Relaxed point defects in Ca3Mg7Sn4 (C2/m)

Each is one defect in a periodic cell, named by the atoms that it adds and removes. Nearby atoms may have rearranged, and its site needn't be the most stable one. Unless it was free, the lattice is the bulk crystal's, which may come from another functional.

One Mg vacancy (Ca12Mg27Sn16), relaxed in r2SCAN:
55
Lattice="-8.7486 -6.9321 0.0077 2.615 -6.9321 8.9329 -26.2457 -2.3107 0.0231" pbc="T T T"
Ca -26.265 -6.921 0.028
Ca -8.748 -6.929 0.017
Mg -14.452 -6.957 0.185
Mg -23.255 -4.579 0.187
Mg -5.712 -4.615 0.155
Mg -14.509 -2.331 0.208
Sn -20.578 -4.668 1.414
Sn -11.819 -2.274 1.442
Sn -29.333 -6.908 1.548
Sn -11.836 -6.957 1.566
Sn -25.124 -4.609 2.347
Sn -7.625 -4.621 2.315
Sn -25.152 -9.233 2.37
Sn -16.348 -6.945 2.36
Ca -22.716 -6.924 2.548
Mg -19.202 -6.934 2.563
Ca -14.003 -9.256 2.68
Ca -31.505 -9.232 2.706
Ca -14.002 -4.618 2.658
Mg -28.003 -9.254 2.787
Mg -10.444 -9.23 2.819
Mg -10.474 -4.624 2.804
Mg -17.306 -9.267 3.883
Mg -26.036 -6.903 3.919
Mg -8.516 -6.919 3.924
Mg -17.309 -4.635 3.86
Mg -29.308 -11.601 4.413
Mg -20.587 -9.229 4.426
Mg -11.768 -6.939 4.543
Mg -3.037 -4.585 4.496
Mg -23.827 -9.229 5.07
Mg -6.337 -9.244 5.063
Mg -15.064 -6.938 5.117
Mg -6.341 -4.633 5.072
Mg -21.927 -6.927 6.145
Mg -4.389 -6.927 6.144
Mg -21.916 -11.557 6.192
Mg -13.179 -9.251 6.219
Ca -18.368 -6.928 6.266
Ca -0.87 -6.935 6.264
Ca -18.332 -11.684 6.519
Ca -9.577 -9.131 6.518
Sn -7.259 -11.554 6.63
Sn -24.763 -11.544 6.616
Sn -16.03 -9.259 6.619
Sn -7.204 -6.937 6.65
Sn -20.54 -9.231 7.398
Sn -3.039 -9.241 7.383
Sn -20.577 -13.869 7.516
Sn -11.781 -11.561 7.468
Mg -9.147 -11.588 8.813
Mg -26.667 -11.548 8.785
Mg -17.929 -9.213 8.798
Ca -14.889 -11.576 8.942
Ca -6.131 -9.236 8.93
